Relaxed surfaces of Ca2Ba3Sr3Na2B6N12 (P-1)

Miller indices refer to the conventional cell with roughly a = 7.6 Å, b = 7.6 Å, c = 7.6 Å, alpha = 90.5°, beta = 93.5°, gamma = 92.0°. A slab's termination, or an adsorbate's site, needn't be the most stable one. Unless it was free, the lattice is the bulk crystal's, which may come from another functional.

A (01-1) slab (12 B, 6 Ba, 4 Ca, 24 N, 4 Na and 6 Sr atoms), relaxed in r2SCAN with the first 20 atoms held:
56
Lattice="7.5791 0 0 0.8896 10.7244 0 0 0 26.4994" pbc="T T F"
N 2.216 0.93 11.477
N 2.223 4.405 11.506
N 6.526 6.268 11.549
N 6.517 9.806 11.559
N 4.712 2.442 13.15
Na 2.231 2.671 13.219
B 6.033 2.664 13.201
Ca 0.584 5.356 13.25
Ba 4.374 5.356 13.25
N 1.395 7.822 13.234
Ba 1.029 10.718 13.25
Ca 4.818 10.718 13.25
N 7.352 2.89 13.265
B 2.715 8.047 13.299
Na 6.516 8.041 13.281
N 4.036 8.27 13.349
N 2.23 0.906 14.94
N 2.222 4.444 14.95
N 6.524 6.306 14.994
N 6.531 9.782 15.022
Ba 1.548 5.073 7.859
N 0.889 2.312 7.967
B 2.236 2.466 7.953
N 3.445 3.01 8.049
Na 5.817 3.167 8.002
Ca 0.109 0.296 8.403
N 6.857 4.881 9.273
N 2.598 6.435 9.813
N 2.318 9.748 9.772
N 6.085 1.106 9.85
B 6.633 5.568 10.398
Ba 4.521 8.158 10.426
Sr 3.954 2.502 10.501
Sr 0.313 2.875 10.617
B 2.736 10.72 10.595
B 5.837 0.08 10.685
B 2.441 5.421 10.668
Sr 0.799 7.946 10.779
B 6.021 0.038 15.844
B 2.543 5.422 15.814
Ba 4.224 2.522 15.88
Sr 0.348 2.791 15.87
B 6.275 5.357 15.902
Sr 4.669 8.267 15.899
Sr 0.73 7.822 15.969
B 2.435 0.232 16.094
N 2.915 6.439 16.615
N 6.317 1.035 16.679
N 5.972 4.389 16.777
N 3.74 10.372 17.225
Ca 4.56 5.684 18.067
N 7.859 8.368 18.42
N 5.294 7.712 18.527
B 6.643 7.839 18.529
Na 2.635 8.635 18.49
Ba 6.044 10.451 18.633

A (01-1) slab (12 B, 6 Ba, 4 Ca, 24 N, 4 Na and 6 Sr atoms), relaxed in r2SCAN with the first 24 atoms held:
56
Lattice="7.5791 0 0 0.8896 10.7244 0 0 0 24.8772" pbc="T T F"
B 1.92 0.014 10.628
B 2.38 5.339 10.64
B 5.783 0.017 10.693
Sr 0.292 2.678 10.666
Sr 4.082 2.678 10.666
B 6.244 5.342 10.705
Sr 0.737 8.04 10.666
Ba 4.526 8.04 10.666
N 2.216 0.93 11.561
N 2.223 4.405 11.59
N 6.526 6.268 11.633
N 6.517 9.806 11.643
N 4.712 2.442 13.234
Na 2.231 2.671 13.302
B 6.033 2.664 13.285
N 7.352 2.89 13.349
Ca 0.584 5.356 13.333
Ba 4.374 5.356 13.333
N 1.395 7.822 13.318
Ba 1.029 10.718 13.333
Ca 4.818 10.718 13.333
B 2.715 8.047 13.382
Na 6.516 8.041 13.365
N 4.036 8.27 13.433
N 5.077 7.534 7.928
B 6.343 7.995 7.95
Ba 3.802 0.096 8.03
B 2.156 2.702 8.028
Na 5.971 2.678 8.026
Ba 7.956 5.407 8.044
Na 2.586 8.037 7.96
N 0.837 2.438 8.097
N 3.49 2.925 8.067
N 7.625 8.394 8.105
Ca 7.572 0 8.292
Ca 4.224 5.296 8.323
N 2.456 6.219 9.593
N 2.604 9.853 9.608
N 5.883 0.911 9.664
N 5.99 4.459 9.695
N 2.258 0.998 14.878
N 2.201 4.348 14.874
N 6.533 6.397 14.938
N 6.477 9.682 14.954
B 2.476 5.374 15.696
B 2.92 10.698 15.719
B 6.317 5.363 15.768
B 6.763 10.72 15.755
Sr 0.352 2.744 15.944
Sr 0.881 7.965 16.021
Sr 4.588 8.105 16.032
N 6.201 1.083 16.428
Ba 4.144 2.622 16.36
N 2.813 6.442 16.391
N 2.659 9.622 16.436
N 6.078 4.278 16.481

A (101) slab (12 B, 6 Ba, 4 Ca, 24 N, 4 Na and 6 Sr atoms), relaxed in r2SCAN with the first 24 atoms held:
56
Lattice="7.574 0 0 0.369 11.1193 0 0 0 24.3837" pbc="T T F"
B 5.741 8.312 10.537
B 1.891 8.395 10.538
Sr 3.545 0.011 10.558
Ca 7.332 0.011 10.558
B 5.567 2.747 10.579
B 1.717 2.83 10.579
Ca 3.729 5.571 10.558
Sr 7.516 5.571 10.558
N 1.55 1.728 11.322
N 5.572 3.853 11.336
N 5.566 7.216 11.29
N 1.905 9.493 11.308
N 3.117 5.595 13.048
Na 1.572 0.05 13.133
B 5.374 0.058 13.136
N 6.711 0.123 13.055
Ba 3.576 2.794 13.132
Sr 7.363 2.794 13.132
B 1.778 5.53 13.128
Na 5.58 5.538 13.132
Ba 3.761 8.354 13.132
Ba 7.548 8.354 13.132
N 0.442 5.465 13.209
N 4.405 11.113 13.216
N 3.025 0.059 7.992
Ba 3.752 2.861 8.031
Na 1.832 5.606 8.018
B 5.656 5.654 7.998
N 6.992 5.811 7.992
B 2.053 11.079 7.993
Na 5.841 11.09 8.013
Ba 7.549 2.648 8.137
N 4.31 5.542 8.117
Ba 3.908 8.288 8.067
N 0.705 11.006 8.109
Sr 7.685 8.4 8.199
N 5.566 1.722 9.679
N 1.881 3.846 9.686
N 1.918 7.351 9.669
N 5.869 9.36 9.682
N 1.554 1.726 14.789
N 5.656 3.956 14.832
N 5.634 7.068 14.92
N 1.972 9.735 14.988
B 1.621 2.849 15.532
B 5.434 2.819 15.516
B 5.651 8.288 15.486
B 1.825 8.485 15.451
Ca 3.519 0.026 15.588
Ca 7.527 5.546 15.562
N 1.658 7.184 15.596
Sr 7.16 0.109 15.763
Sr 3.6 5.59 15.762
N 5.653 9.577 15.77
N 5.161 1.619 15.992
N 1.692 4.045 16.092

A (110) slab (12 B, 6 Ba, 4 Ca, 24 N, 4 Na and 6 Sr atoms), relaxed in r2SCAN with the first 24 atoms held:
56
Lattice="7.5815 0 0 -0.6472 10.9096 0 0 0 24.7232" pbc="T T F"
N 6.319 5.306 11.209
B 4.99 5.433 11.337
N 2.165 10.766 11.308
Ba 3.238 2.71 11.395
Sr 7.029 2.71 11.395
Na 1.208 5.434 11.365
Sr 2.915 8.164 11.395
Ba 6.706 8.164 11.395
Na 4.622 10.895 11.425
N 3.664 5.563 11.482
B 0.839 10.896 11.453
N 0.158 0.113 11.581
N 1.244 3.725 13.142
N 5.267 1.677 13.223
N 1.227 7.148 13.173
N 4.642 9.211 13.187
B 1.248 2.688 13.994
B 4.961 2.692 14.042
Ca 2.946 5.431 14.016
Ba 6.737 5.431 14.016
B 0.932 8.17 13.989
B 4.645 8.174 14.038
Sr 2.623 10.886 14.016
Ca 6.414 10.886 14.016
Ba 7.264 0.044 8.394
N 5.08 3.913 8.404
N 1.055 9.357 8.37
N 1.789 1.568 8.604
N 5.205 7.028 8.565
Sr 3.201 5.51 8.707
Ca 6.853 5.412 8.875
B 5.164 2.735 8.995
B 1.437 2.773 9.01
B 1.112 8.173 8.957
B 4.855 8.208 9.04
Ca 2.745 10.861 8.967
N 1.143 3.926 9.629
N 1.178 7.058 9.707
N 4.578 9.336 9.714
N 5.249 1.625 9.755
N 1.214 1.713 14.945
N 0.658 9.131 14.912
N 4.719 3.655 14.974
N 4.606 7.206 15
Sr 6.418 8.241 16.448
Ba 6.756 2.57 16.532
Sr 2.957 2.735 16.477
N 2.259 5.257 16.464
Ba 2.589 8.055 16.547
N 5.785 10.77 16.472
N 3.753 0.131 16.578
Na 4.754 5.43 16.634
Na 0.676 10.876 16.571
B 4.44 10.879 16.58
B 0.938 5.468 16.675
N 7.208 5.751 16.747
